Relaxed structures: F-43m GaAs(111)A on R3m InSe(0001)

4 cells of GaAs(111)A on 4 of InSe(0001), with [10-1] along [1-210]; the film is strained by +0.7% and +0.7% in the plane and −0.2% along its normal. The learned potential PET-MAD placed the film on the substrate, for up to three pairs of terminations. DFT then relaxed up to 6 Å on each side of the interface, with the rest of the substrate held and the rest of the film rigid, and the same atoms of each slab alone.

The interface (28 As, 28 Ga, 24 In and 24 Se atoms), relaxed in r2SCAN+rVV10:
104
Lattice="8.044 0 0 -4.022 6.9663 0 0 0 60.48" pbc="T T F"
Se 0.005 0.006 7.207
Se 4.027 0.006 7.207
Se -2.006 3.489 7.207
Se 2.016 3.489 7.207
In 0.005 2.328 8.48
In 4.027 2.328 8.48
In -2.006 5.812 8.48
In 2.016 5.812 8.48
In 0 2.322 11.275
In 4.022 2.322 11.275
In -2.011 5.805 11.275
In 2.011 5.805 11.275
Se 0 0 12.546
Se 4.022 0 12.546
Se -2.011 3.483 12.546
Se 2.011 3.483 12.546
Se 0 2.322 15.65
Se 4.022 2.322 15.65
Se -2.011 5.805 15.65
Se 2.011 5.805 15.65
In 2.011 1.161 16.92
In 6.033 1.161 16.92
In 0 4.644 16.92
In 4.022 4.644 16.92
In 2.011 1.161 19.708
In 6.033 1.161 19.708
In 0 4.644 19.708
In 4.022 4.644 19.708
Se 0 2.322 20.978
Se 4.022 2.322 20.978
Se -2.011 5.805 20.978
Se 2.011 5.805 20.978
Se 2.011 1.161 24.083
Se 6.033 1.161 24.083
Se 0 4.644 24.083
Se 4.022 4.644 24.083
In 4.02 0 25.346
In 8.042 0.001 25.342
In -2.012 3.484 25.346
In 2.009 3.485 25.346
In 8.043 0 28.13
In -1.973 3.507 28.13
In 1.967 3.508 28.13
In -0.003 6.92 28.13
Se 2.019 1.166 29.375
Se 6.024 1.165 29.373
Se 4.02 4.634 29.375
Se -0.002 4.645 29.457
Ga 5.908 1.231 32.364
Ga 2.167 1.254 32.364
Ga 4.018 4.46 32.363
As -1.771 3.598 32.519
As 1.747 3.634 32.514
As 0.019 6.698 32.52
As -4 6.952 32.589
Ga -1.997 3.476 34.993
Ga 2.009 3.484 34.988
Ga 0.013 6.958 34.994
Ga -4.008 6.958 35.074
As 0.01 2.323 35.844
As 4.028 2.319 35.827
As -1.988 5.792 35.843
As 2.015 5.796 35.844
Ga 0.026 2.307 38.286
Ga 4.048 2.307 38.286
Ga -1.985 5.79 38.286
Ga 2.037 5.79 38.286
As 2.037 1.145 39.093
As 6.059 1.145 39.093
As 0.026 4.629 39.093
As 4.048 4.629 39.093
Ga 2.037 1.146 41.541
Ga 6.059 1.146 41.541
Ga 0.026 4.629 41.541
Ga 4.048 4.629 41.541
As -1.985 3.468 42.348
As 2.037 3.468 42.348
As -3.996 6.951 42.348
As 0.026 6.951 42.348
Ga -1.985 3.468 44.796
Ga 2.037 3.468 44.796
Ga -3.996 6.951 44.796
Ga 0.026 6.951 44.796
As 0.026 2.307 45.604
As 4.048 2.307 45.604
As -1.985 5.79 45.604
As 2.037 5.79 45.604
Ga 0.026 2.307 48.052
Ga 4.048 2.307 48.052
Ga -1.985 5.79 48.052
Ga 2.037 5.79 48.052
As 2.036 1.152 48.788
As 0.032 4.625 48.789
As 4.042 4.626 48.789
As 6.059 1.145 49.037
Ga 2.032 1.304 51.209
Ga 0.158 4.548 51.212
Ga 3.902 4.549 51.209
Ga 6.043 1.149 51.673
As -1.993 3.606 52.081
As -3.892 6.886 52.079
As -0.099 6.878 52.088
As 2.031 3.463 52.318
Ga -2.001 5.788 53.3

The strained slab of F-43m GaAs(111)A alone (28 As and 28 Ga atoms), relaxed in r2SCAN+rVV10:
56
Lattice="8.044 0 0 -4.022 6.9663 0 0 0 34.56" pbc="T T F"
Ga 5.887 1.243 6.866
Ga 2.17 1.26 6.864
As -1.775 3.602 6.914
As 1.745 3.635 6.908
Ga 4.013 4.453 6.864
As 0.013 6.698 6.915
As -4.011 6.958 6.977
Ga -2.003 3.483 9.401
Ga 2.004 3.489 9.396
Ga 0.005 6.962 9.402
Ga -4.016 6.965 9.479
As 4.022 2.324 10.246
As 0.003 2.33 10.258
As -1.997 5.799 10.257
As 2.008 5.802 10.258
Ga 0.009 2.32 12.701
Ga 4.032 2.32 12.701
Ga -2.002 5.803 12.701
Ga 2.021 5.803 12.701
As 2.02 1.158 13.509
As 6.042 1.158 13.509
As 0.009 4.641 13.509
As 4.031 4.641 13.509
Ga 2.021 1.159 15.957
Ga 6.043 1.159 15.957
Ga 0.01 4.642 15.957
Ga 4.032 4.642 15.957
As -2.002 3.48 16.764
As 2.02 3.48 16.764
As -4.013 6.964 16.764
As 0.009 6.964 16.764
Ga -2.002 3.481 19.212
Ga 2.021 3.481 19.212
Ga -4.013 6.964 19.212
Ga 0.01 6.964 19.212
As 0.009 2.319 20.019
As 4.031 2.319 20.019
As -2.002 5.803 20.019
As 2.02 5.803 20.019
Ga 0.009 2.32 22.467
Ga 4.032 2.32 22.467
Ga -2.002 5.803 22.467
Ga 2.021 5.803 22.467
As 2.019 1.165 23.203
As 0.016 4.638 23.204
As 4.026 4.639 23.205
As 6.042 1.157 23.453
Ga 2.015 1.317 25.625
Ga 0.141 4.561 25.627
Ga 3.886 4.562 25.625
Ga 6.027 1.162 26.088
As -2.01 3.618 26.497
As -3.909 6.899 26.495
As -0.116 6.891 26.503
As 2.014 3.476 26.733
Ga -2.018 5.801 27.715

The interface (28 As, 28 Ga, 24 In and 24 Se atoms), relaxed in r2SCAN+rVV10:
104
Lattice="8.044 0 0 -4.022 6.9663 0 0 0 60.48" pbc="T T F"
Se 0.005 0.006 6.871
Se 4.027 0.006 6.871
Se -2.006 3.489 6.871
Se 2.016 3.489 6.871
In 0.005 2.328 8.144
In 4.027 2.328 8.144
In -2.006 5.812 8.144
In 2.016 5.812 8.144
In 0 2.322 10.939
In 4.022 2.322 10.939
In -2.011 5.805 10.939
In 2.011 5.805 10.939
Se 0 0 12.21
Se 4.022 0 12.21
Se -2.011 3.483 12.21
Se 2.011 3.483 12.21
Se 0 2.322 15.314
Se 4.022 2.322 15.314
Se -2.011 5.805 15.314
Se 2.011 5.805 15.314
In 2.011 1.161 16.584
In 6.033 1.161 16.584
In 0 4.644 16.584
In 4.022 4.644 16.584
In 2.011 1.161 19.372
In 6.033 1.161 19.372
In 0 4.644 19.372
In 4.022 4.644 19.372
Se 0 2.322 20.642
Se 4.022 2.322 20.642
Se -2.011 5.805 20.642
Se 2.011 5.805 20.642
Se 2.011 1.161 23.746
Se 6.033 1.161 23.746
Se 0 4.644 23.746
Se 4.022 4.644 23.746
In -0.001 0.001 25.023
In 4.018 0.002 25.022
In 2.009 3.483 25.023
In 6.03 3.485 24.979
In 6.025 3.475 27.72
In 2.004 3.477 27.824
In -0.014 6.965 27.822
In 4.016 6.96 27.825
Se -0.049 4.617 29.046
Se 2.003 1.157 29.119
Se 6.024 1.198 29.05
Se 4.056 4.614 29.056
As 1.963 5.803 31.263
Ga 1.938 3.71 32.819
Ga 0.152 6.844 32.813
Ga 3.76 6.861 32.822
As 1.953 1.158 33.356
Ga 5.942 3.499 33.72
As 5.968 1.153 33.943
As -0.058 4.652 33.941
As 3.911 4.67 33.966
Ga 1.936 1.166 36.065
Ga 5.957 1.183 36.369
Ga -0.091 4.639 36.369
Ga 3.963 4.639 36.384
As -0.077 2.327 37.109
As 3.945 2.327 37.109
As -2.088 5.81 37.109
As 1.934 5.81 37.109
Ga -0.076 2.327 39.557
Ga 3.946 2.327 39.557
Ga -2.087 5.81 39.557
Ga 1.935 5.81 39.557
As 3.945 0.005 40.365
As 7.967 0.005 40.365
As 1.934 3.488 40.365
As 5.956 3.488 40.365
Ga 3.946 0.005 42.813
Ga 7.968 0.005 42.813
Ga 1.935 3.488 42.813
Ga 5.957 3.488 42.813
As 1.934 1.166 43.62
As 5.956 1.166 43.62
As -0.077 4.649 43.62
As 3.945 4.649 43.62
Ga 1.935 1.166 46.068
Ga 5.957 1.166 46.068
Ga -0.076 4.649 46.068
Ga 3.946 4.649 46.068
As -0.077 2.327 46.875
As 3.945 2.327 46.875
As -2.088 5.81 46.875
As 1.934 5.81 46.875
Ga -0.08 2.314 49.334
Ga 3.943 2.331 49.329
Ga -2.108 5.825 49.333
Ga 1.945 5.824 49.333
As 7.963 0.01 50.121
As 1.914 3.503 50.145
As 5.971 3.504 50.146
As -0.081 6.954 50.145
Ga 7.961 0.015 52.573
Ga 3.939 0.492 52.553
Ga 2.355 3.248 52.553
Ga 5.529 3.25 52.554
As 1.882 1.144 53.642
As 5.997 1.143 53.641
As 3.939 4.712 53.638

The strained slab of F-43m GaAs(111)A alone (28 As and 28 Ga atoms), relaxed in r2SCAN+rVV10:
56
Lattice="8.044 0 0 -4.022 6.9663 0 0 0 35.84" pbc="T T F"
As 1.944 5.796 6.678
Ga 1.927 3.736 8.268
Ga 0.167 6.825 8.263
Ga 3.72 6.841 8.268
As 1.942 1.153 8.792
Ga 5.936 3.494 9.195
As 5.957 1.149 9.405
As -0.066 4.649 9.407
As 3.906 4.664 9.425
Ga 1.931 1.163 11.509
Ga 5.953 1.18 11.831
Ga -0.094 4.637 11.832
Ga 3.958 4.637 11.843
As -0.081 2.324 12.566
As 3.941 2.324 12.566
As -2.092 5.808 12.566
As 1.93 5.808 12.566
Ga -0.08 2.324 15.014
Ga 3.942 2.324 15.014
Ga -2.091 5.807 15.014
Ga 1.931 5.807 15.014
As 3.941 0.002 15.821
As 7.963 0.002 15.821
As 1.93 3.485 15.821
As 5.952 3.485 15.821
Ga 3.942 0.002 18.269
Ga 7.964 0.002 18.269
Ga 1.931 3.485 18.269
Ga 5.953 3.485 18.269
As 1.93 1.163 19.076
As 5.952 1.163 19.076
As -0.081 4.646 19.076
As 3.941 4.646 19.076
Ga 1.931 1.163 21.524
Ga 5.953 1.163 21.524
Ga -0.08 4.646 21.524
Ga 3.942 4.646 21.524
As -0.081 2.324 22.332
As 3.941 2.324 22.332
As -2.092 5.808 22.332
As 1.93 5.808 22.332
Ga -0.084 2.312 24.79
Ga 3.939 2.329 24.785
Ga -2.111 5.822 24.79
Ga 1.941 5.821 24.79
As 7.959 0.007 25.578
As 1.91 3.5 25.602
As 5.967 3.501 25.603
As -0.085 6.952 25.602
Ga 7.957 0.012 28.03
Ga 3.935 0.489 28.009
Ga 2.351 3.246 28.01
Ga 5.525 3.248 28.01
As 1.878 1.141 29.099
As 5.993 1.141 29.098
As 3.935 4.71 29.094
